Relaxed structures: I4/mcm Ta5Si3(211) on C2/m As2Te3(001)

2 cells of Ta5Si3(211) on 5 of As2Te3(001), with [1-1-1] along [1-10]; the film is strained by +1.7% and −3.4% in the plane and +1.0% along its normal. The learned potential PET-MAD placed the film on the substrate, for up to three pairs of terminations. DFT then relaxed up to 6 Å on each side of the interface, with the rest of the substrate held and the rest of the film rigid, and the same atoms of each slab alone.

The interface (60 As, 48 Si, 80 Ta and 90 Te atoms), relaxed in r2SCAN+rVV10:
278
Lattice="2.0108 7.3267 0 -18.0974 7.3267 0 0 0 56" pbc="T T F"
As -14.061 6.978 6.599
As -10.04 6.978 6.599
As -6.018 6.978 6.599
As -1.996 6.978 6.599
As -16.072 14.304 6.599
Te -4.019 2.103 7.447
Te 0.003 2.103 7.447
Te -14.073 9.429 7.447
Te -10.051 9.429 7.447
Te -6.029 9.429 7.447
Te -12.051 5.908 8.037
Te -8.029 5.908 8.037
Te -4.008 5.908 8.037
Te 0.014 5.908 8.037
Te -14.062 13.234 8.037
As -2.014 1.299 9.416
As -16.09 8.626 9.416
As -12.068 8.626 9.416
As -8.047 8.626 9.416
As -4.025 8.626 9.416
Te -6.032 3.805 10.512
Te -2.01 3.805 10.512
Te -16.086 11.132 10.512
Te -12.064 11.132 10.512
Te -8.043 11.132 10.512
Te -0.002 0.297 11.168
Te -14.077 7.623 11.168
Te -10.056 7.623 11.168
Te -6.034 7.623 11.168
Te -2.012 7.623 11.168
As -4.022 2.824 12.265
As 0 2.824 12.265
As -14.076 10.151 12.265
As -10.054 10.151 12.265
As -6.033 10.151 12.265
Te -12.065 5.443 13.724
Te -8.043 5.442 13.724
Te -4.022 5.442 13.724
Te 0 5.442 13.724
Te -14.076 12.769 13.724
Te -2.011 1.92 14.196
Te -16.087 9.246 14.196
Te -12.065 9.246 14.196
Te -8.043 9.246 14.196
Te -4.022 9.246 14.196
As -10.054 4.353 15.222
As -6.032 4.353 15.222
As -2.011 4.353 15.222
As -16.087 11.68 15.222
As -12.065 11.68 15.222
As 0 0.545 16.476
As -14.076 7.871 16.476
As -10.054 7.871 16.476
As -6.032 7.871 16.476
As -2.011 7.871 16.476
Te -4.022 2.978 17.502
Te 0 2.978 17.502
Te -14.076 10.305 17.502
Te -10.054 10.305 17.502
Te -6.032 10.305 17.502
Te -16.087 6.782 17.974
Te -12.065 6.782 17.974
Te -8.043 6.782 17.974
Te -4.022 6.782 17.974
Te 0 6.782 17.974
As -2.011 2.074 19.434
As -16.087 9.4 19.434
As -12.065 9.4 19.434
As -8.043 9.4 19.434
As -4.022 9.4 19.434
Te -10.054 4.606 20.519
Te -6.032 4.606 20.519
Te -2.011 4.606 20.519
Te -16.087 11.932 20.519
Te -12.065 11.932 20.519
Te 0 1.101 21.169
Te -14.076 8.428 21.169
Te -10.054 8.428 21.169
Te -6.032 8.428 21.169
Te -2.011 8.428 21.169
As -8.043 3.634 22.254
As -4.022 3.634 22.254
As 0 3.634 22.254
As -14.076 10.96 22.254
As -10.054 10.96 22.254
Te -12.065 6.252 23.714
Te -8.043 6.252 23.714
Te -4.022 6.252 23.714
Te 0 6.252 23.714
Te -14.076 13.579 23.714
Te -6.032 2.729 24.186
Te -2.011 2.729 24.186
Te -16.087 10.056 24.186
Te -12.065 10.056 24.186
Te -8.043 10.056 24.186
As -10.054 5.162 25.212
As -6.032 5.162 25.212
As -2.011 5.162 25.212
As -16.087 12.489 25.212
As -12.065 12.489 25.212
As 0 1.354 26.466
As -14.076 8.681 26.466
As -10.054 8.681 26.466
As -6.032 8.681 26.466
As -2.011 8.681 26.466
Te -8.043 3.788 27.492
Te -4.022 3.788 27.492
Te 0 3.788 27.492
Te -14.076 11.114 27.492
Te -10.054 11.114 27.492
Te -16.087 7.591 27.964
Te -12.065 7.591 27.964
Te -8.043 7.591 27.964
Te -4.022 7.591 27.964
Te 0 7.591 27.964
As -6.032 2.883 29.423
As -2.011 2.883 29.423
As -16.087 10.21 29.423
As -12.065 10.21 29.423
As -8.043 10.21 29.423
Te -12.102 12.717 30.439
Te -10.121 5.39 30.613
Te -5.969 5.329 30.68
Te -1.841 5.359 30.651
Te -15.956 12.55 30.943
Te -4.013 1.813 31.025
Te -14.015 9.07 31.062
Te -6.059 9.164 31.072
Te -0.002 1.866 31.209
Te -10.114 9.289 31.192
As -10.113 11.804 32.087
As -0.021 4.297 32.257
As -4.303 4.385 32.5
As -8.166 4.076 32.577
As -14.12 11.213 32.562
Te -4.707 6.876 33.673
Te -8.053 10.065 33.921
Te -6.109 2.973 34.009
Te -15.375 9.705 34.304
Te -0.997 1.636 34.781
Te -8.672 6.585 34.755
Te -11.782 6.955 34.805
Te -2.166 7.027 35.016
Te -15.184 13.312 35.463
As -6.354 6.023 35.849
Te -11.688 10.687 35.796
As -3.564 3.596 36.25
As -0.096 3.586 36.392
As -8.057 10.959 36.368
As -14.214 6.254 36.451
Ta -14.531 10.938 36.732
Ta -6.277 3.655 36.75
Si 0.022 7.493 36.801
Si -9.995 7.507 36.856
Si -4.934 8.587 36.918
Si -14.95 8.513 36.998
Ta -11.76 5.444 37.293
Ta -1.71 5.408 37.326
Ta -12.326 8.486 37.337
Ta -2.329 8.579 37.357
Ta -8.609 5.449 37.556
Ta 1.345 5.458 37.644
Ta -9.817 9.865 37.991
Ta -1.828 2.523 38.051
Ta -16.195 6.64 38.216
Ta -5.98 6.694 38.288
Ta -16.723 9.847 38.317
Ta -6.651 9.887 38.308
Ta -12.417 11.518 38.444
Si -8.264 7.849 38.547
Si -0.291 0.53 38.554
Ta -4.372 4.185 38.608
Si -3.276 6.649 38.965
Si -13.311 6.695 39.011
Si -6.808 4.344 39.372
Si -14.833 11.653 39.361
Si -10.07 4.409 39.492
Si -0.017 4.383 39.536
Ta -10.588 7.015 39.497
Ta -0.604 6.995 39.514
Ta -14.198 9.082 39.476
Ta -4.152 9.092 39.484
Si -11.529 9.45 39.949
Si -3.475 2.123 40.027
Ta -10.585 11.887 40.245
Ta -2.516 4.56 40.31
Si -16.549 8.231 40.331
Si -6.502 8.255 40.333
Ta -0.722 2.084 40.701
Ta -8.115 6.204 40.661
Ta -8.775 9.407 40.676
Ta -16.175 13.517 40.671
Ta -15.05 6.23 40.918
Ta -4.979 6.266 40.967
Ta -8.218 3.359 41.367
Ta -16.243 10.681 41.379
Ta -5.086 3.43 41.627
Ta -12.47 7.508 41.599
Ta -2.434 7.501 41.606
Ta -13.123 10.748 41.611
Ta -10.713 5.022 41.947
Ta -0.656 5.025 41.976
Si -14.747 8.661 42.019
Si -4.692 8.684 42.026
Si -9.757 7.496 42.266
Si 0.297 7.495 42.266
Ta -2.564 2.607 42.8
Si -3.121 5.205 42.803
Ta -10.608 9.934 42.8
Si -11.164 12.532 42.803
Si -6.45 5.25 42.872
Ta -17.061 7.847 42.875
Ta -7.007 7.847 42.875
Si -14.493 12.577 42.872
Si 0.185 2.959 43.409
Si -7.859 10.285 43.409
Ta -8.917 5.429 43.696
Ta 1.137 5.429 43.696
Si -12.92 9.105 43.675
Si -2.866 9.105 43.675
Ta -7.133 2.945 44.08
Ta -14.531 7.032 44.064
Ta -4.476 7.032 44.064
Ta -15.177 10.272 44.08
Ta -11.403 7.088 44.303
Ta -1.349 7.088 44.303
Ta -4.594 4.214 44.728
Ta -12.637 11.541 44.728
Ta -0.812 1.015 44.958
Ta -1.455 4.279 44.978
Ta -8.855 8.342 44.958
Ta -9.499 11.606 44.978
Si -3.081 2.208 45.33
Si -11.124 9.535 45.33
Ta -7.061 5.892 45.365
Ta -15.104 13.219 45.365
Si -16.169 8.346 45.668
Si -6.115 8.346 45.668
Si -9.533 6.041 46.178
Si 0.521 6.041 46.178
Ta -13.461 8.735 46.242
Ta -3.407 8.735 46.242
Ta -17.014 10.784 46.192
Ta -6.96 10.784 46.192
Si -12.816 6.114 46.299
Si -2.762 6.114 46.299
Si -6.256 3.842 46.768
Si -14.3 11.169 46.768
Si -1.215 2.61 46.974
Si -9.258 9.937 46.974
Ta -15.251 6.291 47.073
Ta -5.197 6.291 47.073
Ta -10.962 7.897 47.334
Ta -0.908 7.897 47.334
Ta -3.508 3.757 47.429
Ta -11.551 11.084 47.429
Ta -17.841 7.92 47.689
Ta -7.787 7.92 47.689
Ta -11.011 4.979 48.078
Ta -0.957 4.979 48.078
Ta -7.88 5.107 48.348
Ta -15.923 12.434 48.348
Ta -15.264 9.21 48.352
Ta -5.21 9.209 48.352
Ta -13.352 6.641 48.821
Ta -3.298 6.641 48.821
Si 0.526 2.988 48.892
Si -7.517 10.315 48.892
Si -12.685 9.176 49.006
Si -2.631 9.176 49.006
Ta -1.995 2.151 49.33
Ta -5.368 4.388 49.29
Ta -10.038 9.477 49.33
Ta -13.411 11.715 49.29
Si -9.603 6.895 49.395
Si 0.451 6.895 49.395
Si -16.056 6.887 49.478
Si -6.002 6.887 49.478

The strained slab of I4/mcm Ta5Si3(211) alone (48 Si and 80 Ta atoms), relaxed in r2SCAN+rVV10:
128
Lattice="2.0108 7.3267 0 -18.0974 7.3267 0 0 0 25.92" pbc="T T F"
Si -10.124 7.486 6.627
Si -0.07 7.485 6.627
Si -14.937 8.654 6.594
Si -4.883 8.654 6.594
Ta -6.441 3.844 6.738
Ta -14.484 11.171 6.738
Ta -11.661 5.455 7.32
Ta -1.606 5.455 7.32
Ta -12.363 8.606 7.263
Ta -2.309 8.606 7.263
Ta -8.6 5.444 7.524
Ta 1.454 5.444 7.524
Ta -1.738 2.603 7.884
Ta -9.781 9.93 7.884
Ta -16.004 6.692 7.951
Ta -5.95 6.692 7.951
Ta -16.693 9.943 8.08
Ta -6.639 9.943 8.08
Si -0.199 0.554 8.2
Ta -4.288 4.107 8.247
Si -8.242 7.881 8.2
Ta -12.332 11.434 8.247
Si -13.317 6.714 8.775
Si -3.263 6.714 8.775
Si -6.678 4.426 9.238
Si -14.721 11.753 9.238
Si -10.097 4.394 9.327
Si -0.043 4.394 9.327
Ta -10.547 7.042 9.325
Ta -0.493 7.042 9.325
Ta -14.207 9.155 9.251
Ta -4.153 9.155 9.251
Si -3.443 2.135 9.816
Si -11.486 9.461 9.816
Ta -2.526 4.604 10.079
Si -16.526 8.273 10.069
Si -6.471 8.273 10.069
Ta -10.569 11.931 10.079
Ta -0.684 2.082 10.49
Ta -8.088 6.239 10.465
Ta -8.727 9.409 10.49
Ta -16.131 13.566 10.465
Ta -15.041 6.268 10.704
Ta -4.987 6.268 10.704
Ta -8.198 3.377 11.161
Ta -16.241 10.704 11.161
Ta -5.069 3.454 11.421
Ta -12.468 7.54 11.401
Ta -2.414 7.539 11.401
Ta -13.112 10.78 11.421
Ta -10.704 5.044 11.77
Ta -0.65 5.043 11.77
Si -14.738 8.694 11.8
Si -4.684 8.694 11.8
Si -9.74 7.524 12.062
Si 0.314 7.524 12.062
Ta -2.547 2.636 12.595
Si -3.104 5.234 12.599
Ta -10.59 9.963 12.595
Si -11.147 12.561 12.599
Si -6.433 5.279 12.668
Ta -17.044 7.876 12.671
Ta -6.99 7.876 12.671
Si -14.476 12.606 12.668
Si 0.202 2.988 13.204
Si -7.841 10.314 13.204
Ta -8.9 5.458 13.491
Ta 1.154 5.458 13.491
Si -12.902 9.134 13.471
Si -2.848 9.134 13.471
Ta -7.116 2.974 13.875
Ta -14.513 7.061 13.86
Ta -4.459 7.061 13.86
Ta -15.159 10.301 13.875
Ta -11.386 7.117 14.098
Ta -1.332 7.116 14.098
Ta -4.577 4.243 14.523
Ta -12.62 11.57 14.523
Ta -0.794 1.044 14.753
Ta -1.438 4.308 14.773
Ta -8.838 8.371 14.753
Ta -9.482 11.635 14.773
Si -3.064 2.237 15.126
Si -11.107 9.564 15.126
Ta -7.044 5.921 15.16
Ta -15.087 13.248 15.16
Si -16.152 8.375 15.463
Si -6.098 8.375 15.463
Si -9.516 6.07 15.973
Si 0.539 6.07 15.973
Ta -13.444 8.764 16.037
Ta -3.389 8.764 16.037
Ta -16.997 10.813 15.987
Ta -6.943 10.813 15.987
Si -12.799 6.143 16.094
Si -2.745 6.143 16.094
Si -6.239 3.871 16.564
Si -14.283 11.198 16.564
Si -1.198 2.639 16.77
Si -9.241 9.966 16.77
Ta -15.234 6.319 16.869
Ta -5.179 6.319 16.869
Ta -10.945 7.926 17.13
Ta -0.891 7.926 17.13
Ta -3.491 3.786 17.224
Ta -11.534 11.113 17.224
Ta -17.824 7.949 17.484
Ta -7.77 7.949 17.484
Ta -10.994 5.008 17.873
Ta -0.94 5.008 17.873
Ta -7.863 5.136 18.144
Ta -15.246 9.238 18.148
Ta -5.192 9.238 18.148
Ta -15.906 12.463 18.144
Ta -13.335 6.67 18.616
Ta -3.281 6.67 18.616
Si 0.543 3.017 18.688
Si -7.5 10.344 18.688
Si -4.624 1.878 18.802
Si -12.668 9.205 18.802
Ta -1.977 2.179 19.125
Ta -5.351 4.417 19.085
Ta -10.021 9.506 19.125
Ta -13.394 11.744 19.085
Si -9.586 6.924 19.19
Si 0.468 6.924 19.19
Si -16.039 6.916 19.273
Si -5.985 6.916 19.273

The interface (60 As, 48 Si, 80 Ta and 90 Te atoms), relaxed in r2SCAN+rVV10:
278
Lattice="2.0108 7.3267 0 -18.0974 7.3267 0 0 0 56" pbc="T T F"
As -14.061 6.978 6.571
As -10.04 6.978 6.571
As -6.018 6.978 6.571
As -1.996 6.978 6.571
As -16.072 14.304 6.571
Te -4.019 2.103 7.418
Te 0.003 2.103 7.418
Te -14.073 9.429 7.418
Te -10.051 9.429 7.418
Te -6.029 9.429 7.418
Te -12.051 5.908 8.008
Te -8.029 5.908 8.008
Te -4.008 5.908 8.008
Te 0.014 5.908 8.008
Te -14.062 13.234 8.008
As -2.014 1.299 9.387
As -16.09 8.626 9.387
As -12.068 8.626 9.387
As -8.047 8.626 9.387
As -4.025 8.626 9.387
Te -6.032 3.805 10.484
Te -2.01 3.805 10.484
Te -16.086 11.132 10.484
Te -12.064 11.132 10.484
Te -8.043 11.132 10.484
Te -0.002 0.297 11.14
Te -14.077 7.623 11.14
Te -10.056 7.623 11.14
Te -6.034 7.623 11.14
Te -2.012 7.623 11.14
As -4.022 2.824 12.236
As 0 2.824 12.236
As -14.076 10.151 12.236
As -10.054 10.151 12.236
As -6.033 10.151 12.236
Te -12.065 5.443 13.696
Te -8.043 5.442 13.696
Te -4.022 5.442 13.696
Te 0 5.442 13.696
Te -14.076 12.769 13.696
Te -2.011 1.92 14.167
Te -16.087 9.246 14.167
Te -12.065 9.246 14.167
Te -8.043 9.246 14.167
Te -4.022 9.246 14.167
As -10.054 4.353 15.194
As -6.032 4.353 15.194
As -2.011 4.353 15.194
As -16.087 11.68 15.194
As -12.065 11.68 15.194
As 0 0.545 16.448
As -14.076 7.871 16.448
As -10.054 7.871 16.448
As -6.032 7.871 16.448
As -2.011 7.871 16.448
Te -4.022 2.978 17.474
Te 0 2.978 17.474
Te -14.076 10.305 17.474
Te -10.054 10.305 17.474
Te -6.032 10.305 17.474
Te -16.087 6.782 17.946
Te -12.065 6.782 17.946
Te -8.043 6.782 17.946
Te -4.022 6.782 17.946
Te 0 6.782 17.946
As -2.011 2.074 19.405
As -16.087 9.4 19.405
As -12.065 9.4 19.405
As -8.043 9.4 19.405
As -4.022 9.4 19.405
Te -10.054 4.606 20.491
Te -6.032 4.606 20.491
Te -2.011 4.606 20.491
Te -16.087 11.932 20.491
Te -12.065 11.932 20.491
Te 0 1.101 21.14
Te -14.076 8.428 21.14
Te -10.054 8.428 21.14
Te -6.032 8.428 21.14
Te -2.011 8.428 21.14
As -8.043 3.634 22.226
As -4.022 3.634 22.226
As 0 3.634 22.226
As -14.076 10.96 22.226
As -10.054 10.96 22.226
Te -12.065 6.252 23.686
Te -8.043 6.252 23.686
Te -4.022 6.252 23.686
Te 0 6.252 23.686
Te -14.076 13.579 23.686
Te -6.032 2.729 24.157
Te -2.011 2.729 24.157
Te -16.087 10.056 24.157
Te -12.065 10.056 24.157
Te -8.043 10.056 24.157
As -10.054 5.162 25.183
As -6.032 5.162 25.183
As -2.011 5.162 25.183
As -16.087 12.489 25.183
As -12.065 12.489 25.183
As 0 1.354 26.437
As -14.076 8.681 26.437
As -10.054 8.681 26.437
As -6.032 8.681 26.437
As -2.011 8.681 26.437
Te -8.043 3.788 27.464
Te -4.022 3.788 27.464
Te 0 3.788 27.464
Te -14.076 11.114 27.464
Te -10.054 11.114 27.464
Te -16.087 7.591 27.935
Te -12.065 7.591 27.935
Te -8.043 7.591 27.935
Te -4.022 7.591 27.935
Te 0 7.591 27.935
As -6.032 2.883 29.395
As -2.011 2.883 29.395
As -16.087 10.21 29.395
As -12.065 10.21 29.395
As -8.043 10.21 29.395
Te -2.177 5.543 30.296
Te -6.236 5.465 30.461
Te -15.952 12.685 30.663
Te -12.011 12.597 30.784
Te -14.053 8.969 30.879
Te -10.082 5.23 31.006
Te -4.008 2.07 31.144
Te -10.002 9.064 31.102
Te -6.003 9.156 31.087
Te 0.099 1.936 31.212
As -4.036 4.86 32.065
As -14.022 11.475 32.111
As -7.93 4.248 32.225
As -0.009 4.405 32.244
As -9.79 11.256 32.719
Te -4.072 7.56 33.536
Te 0.333 7.373 33.718
Te -2.21 3.582 34.053
Te -14.014 7.284 34.227
Te -7.829 10.139 34.347
Te -14.643 13.136 34.401
As 0.932 4.944 34.54
Te -8.853 6.792 34.501
Te -11.847 9.82 34.59
As -11.741 6.042 34.884
As -2.211 7.863 35.398
Te -17.14 9.119 35.683
Te -6.2 4.093 36.035
Ta -1.931 1.624 36.21
Ta -9.731 9.002 36.251
Si -10.577 11.589 36.335
Si -2.551 4.244 36.457
As -6.548 7.434 36.454
As -14.076 11.597 36.607
Ta -9.639 4.059 36.874
Si -14.022 7.688 36.888
Ta 0.32 4.158 36.99
Si -9.255 6.621 37.109
Si 0.787 6.618 37.137
Si -4.06 7.651 37.082
Ta -12.392 9.722 37.443
Ta -4.389 2.402 37.477
Ta -1.787 6.498 37.537
Ta -11.787 6.557 37.521
Ta -15.429 9.676 37.819
Ta -5.444 9.679 37.899
Ta -4.31 5.221 38.191
Ta -12.284 12.588 38.22
Ta 0.062 1.141 38.385
Ta -7.339 5.331 38.411
Ta -7.969 8.499 38.432
Ta -15.49 12.636 38.521
Ta -9.659 10.972 38.637
Ta -1.627 3.611 38.739
Si -15.778 7.283 38.689
Si -5.708 7.292 38.933
Si -2.657 1.155 38.978
Si -10.685 8.508 38.969
Si 0.799 3.468 39.565
Ta -9.899 6.067 39.643
Si -7.262 10.826 39.558
Si -5.986 3.443 39.702
Ta 0.123 6.057 39.685
Ta -13.463 8.126 39.671
Ta -3.401 8.125 39.669
Si -14.01 10.754 39.702
Si -12.596 5.671 40.177
Si -2.58 5.664 40.19
Ta -11.501 10.548 40.442
Ta -3.491 3.202 40.454
Si -7.554 6.891 40.509
Si -15.595 14.249 40.512
Ta -15.958 8.945 40.835
Ta -5.292 5.698 40.941
Ta -5.956 8.977 40.893
Ta -13.332 13.07 40.88
Ta -1.031 1.584 41.087
Ta -9.069 8.894 41.1
Ta -15.882 11.798 41.542
Ta -7.841 4.47 41.563
Ta -0.931 4.391 41.802
Ta -11.615 7.625 41.766
Ta -1.562 7.62 41.784
Ta -8.95 11.726 41.79
Ta -5.347 2.793 42.16
Si -9.347 6.468 42.182
Si 0.707 6.468 42.182
Ta -13.39 10.12 42.16
Si -14.342 7.649 42.448
Si -4.288 7.649 42.448
Si -2.881 2.613 42.985
Ta -3.438 5.211 42.982
Si -10.924 9.94 42.985
Ta -11.481 12.538 42.982
Si 0.448 2.568 43.054
Ta -17.092 7.298 43.057
Ta -7.038 7.298 43.057
Si -7.595 9.895 43.054
Si -6.186 4.86 43.591
Si -14.23 12.186 43.591
Si -11.18 6.04 43.857
Si -1.125 6.04 43.857
Ta -15.182 9.716 43.878
Ta -5.128 9.716 43.878
Ta -1.524 0.779 44.239
Ta -8.911 4.866 44.244
Ta 1.143 4.866 44.244
Ta -9.568 8.105 44.239
Ta -12.697 8.046 44.48
Ta -2.643 8.046 44.48
Ta -1.413 3.609 44.901
Ta -9.456 10.936 44.901
Ta -4.534 3.564 45.178
Ta -15.241 6.75 45.155
Ta -5.187 6.75 45.155
Ta -12.577 10.891 45.178
Si -12.974 5.618 45.548
Si -2.92 5.618 45.548
Ta -17.031 9.243 45.532
Ta -6.977 9.243 45.532
Si -7.928 6.787 45.828
Si -15.971 14.114 45.828
Ta -7.019 4.367 46.334
Ta -15.062 11.693 46.334
Ta -10.631 6.432 46.392
Ta -0.577 6.432 46.392
Si -14.59 9.058 46.372
Si -4.536 9.058 46.372
Si -3.232 1.696 46.458
Si -11.275 9.023 46.458
Si -9.775 3.997 46.893
Si 0.279 3.996 46.893
Ta -0.786 1.532 47.222
Ta -8.829 8.858 47.222
Si -4.725 5.213 47.391
Si -12.768 12.54 47.391
Ta -2.446 4.021 47.606
Ta -13.136 7.25 47.575
Ta -3.082 7.25 47.575
Ta -10.489 11.348 47.606
Ta -16.304 7.24 47.788
Ta -6.25 7.24 47.788
Ta -5.01 2.781 48.182
Ta -13.053 10.107 48.182
Ta -16.212 10.041 48.449
Ta -6.158 10.041 48.449
Ta -8.788 5.931 48.477
Ta 1.266 5.931 48.477
Ta -2.665 1.144 48.969
Si -6.547 4.737 49.014
Ta -10.708 8.471 48.969
Si -14.59 12.063 49.014
Si -11.383 5.969 49.057
Si -1.329 5.969 49.057
Ta -0.55 3.453 49.436
Ta -8.594 10.78 49.436
Si 0.089 0.927 49.603
Si -7.954 8.254 49.603

The strained slab of I4/mcm Ta5Si3(211) alone (48 Si and 80 Ta atoms), relaxed in r2SCAN+rVV10:
128
Lattice="2.0108 7.3267 0 -18.0974 7.3267 0 0 0 26.88" pbc="T T F"
Si -2.861 4.204 6.831
Si -10.905 11.531 6.831
Ta -2.18 1.719 6.989
Ta -10.223 9.045 6.989
Si -9.497 6.535 7.38
Si 0.557 6.535 7.38
Si -14.279 7.742 7.416
Si -4.224 7.742 7.416
Ta -0.036 4.015 7.504
Ta -8.079 11.341 7.504
Ta -12.086 6.485 7.929
Ta -2.032 6.485 7.929
Ta -4.637 2.446 7.988
Ta -12.68 9.773 7.988
Ta -15.829 9.678 8.281
Ta -5.775 9.678 8.281
Ta -4.532 5.244 8.662
Ta -12.575 12.571 8.662
Ta -0.3 1.131 8.845
Ta -7.753 5.211 8.836
Ta -8.344 8.458 8.845
Ta -15.797 12.537 8.836
Si -16.125 7.246 9.01
Si -6.071 7.246 9.01
Ta -1.948 3.598 9.212
Ta -9.991 10.925 9.212
Si -11.083 8.47 9.515
Si -1.029 8.47 9.515
Si 0.46 3.416 10.037
Ta -10.223 6.007 10.045
Ta -0.169 6.007 10.045
Si -7.584 10.743 10.037
Si -6.276 3.42 10.082
Ta -13.845 8.099 10.106
Ta -3.79 8.099 10.106
Si -14.319 10.747 10.082
Si -12.917 5.678 10.613
Si -2.863 5.678 10.613
Ta -3.813 3.225 10.911
Si -7.884 6.84 10.897
Ta -11.857 10.552 10.911
Si -15.927 14.166 10.897
Ta -5.608 5.725 11.297
Ta -16.306 8.889 11.26
Ta -6.252 8.889 11.26
Ta -13.651 13.052 11.297
Ta -1.344 1.539 11.538
Ta -9.387 8.866 11.538
Ta -8.161 4.436 11.966
Ta -16.204 11.763 11.966
Ta -1.245 4.367 12.225
Ta -11.944 7.601 12.204
Ta -1.89 7.601 12.204
Ta -9.288 11.694 12.225
Ta -5.678 2.762 12.582
Si -9.678 6.437 12.604
Si 0.376 6.437 12.604
Ta -13.721 10.089 12.582
Si -14.674 7.618 12.87
Si -4.619 7.618 12.87
Si -3.212 2.582 13.407
Ta -3.769 5.18 13.404
Si -11.255 9.909 13.407
Ta -11.812 12.507 13.404
Si 0.117 2.537 13.476
Ta -17.423 7.267 13.48
Ta -7.369 7.267 13.48
Si -7.926 9.864 13.476
Si -6.518 4.829 14.013
Si -14.561 12.155 14.013
Si -11.511 6.009 14.279
Si -1.457 6.009 14.279
Ta -15.513 9.685 14.3
Ta -5.459 9.685 14.3
Ta -9.242 4.835 14.666
Ta 0.812 4.835 14.666
Ta -9.899 8.074 14.661
Ta 0.155 8.074 14.661
Ta -13.028 8.015 14.902
Ta -2.974 8.015 14.902
Ta -1.744 3.578 15.323
Ta -9.787 10.905 15.323
Ta -4.865 3.533 15.6
Ta -15.572 6.718 15.577
Ta -5.518 6.718 15.577
Ta -12.908 10.86 15.6
Si -13.305 5.587 15.97
Si -3.251 5.587 15.97
Ta -17.362 9.212 15.954
Ta -7.308 9.212 15.954
Si -8.259 6.756 16.25
Si 1.795 6.756 16.25
Ta -7.35 4.335 16.756
Ta -10.962 6.401 16.814
Ta -0.908 6.401 16.814
Si -14.921 9.027 16.794
Si -4.867 9.027 16.794
Ta -15.393 11.662 16.756
Si -3.563 1.665 16.88
Si -11.606 8.992 16.88
Si -0.052 3.965 17.315
Si -8.095 11.292 17.315
Ta -1.117 1.501 17.644
Ta -9.161 8.827 17.644
Si -5.056 5.182 17.813
Si -13.099 12.509 17.813
Ta -2.777 3.99 18.028
Ta -13.467 7.219 17.997
Ta -3.413 7.219 17.997
Ta -10.82 11.316 18.028
Ta -16.635 7.209 18.21
Ta -6.581 7.209 18.21
Ta -5.341 2.75 18.604
Ta -13.384 10.076 18.604
Ta -9.119 5.9 18.899
Ta 0.935 5.9 18.899
Ta -16.543 10.01 18.871
Ta -6.489 10.01 18.871
Si -6.878 4.705 19.436
Ta -11.04 8.44 19.392
Ta -0.985 8.44 19.392
Si -14.921 12.032 19.436
Si -11.715 5.938 19.479
Si -1.66 5.938 19.479
Ta -0.881 3.422 19.858
Ta -8.925 10.749 19.858
Si -0.242 0.896 20.025
Si -8.285 8.223 20.025
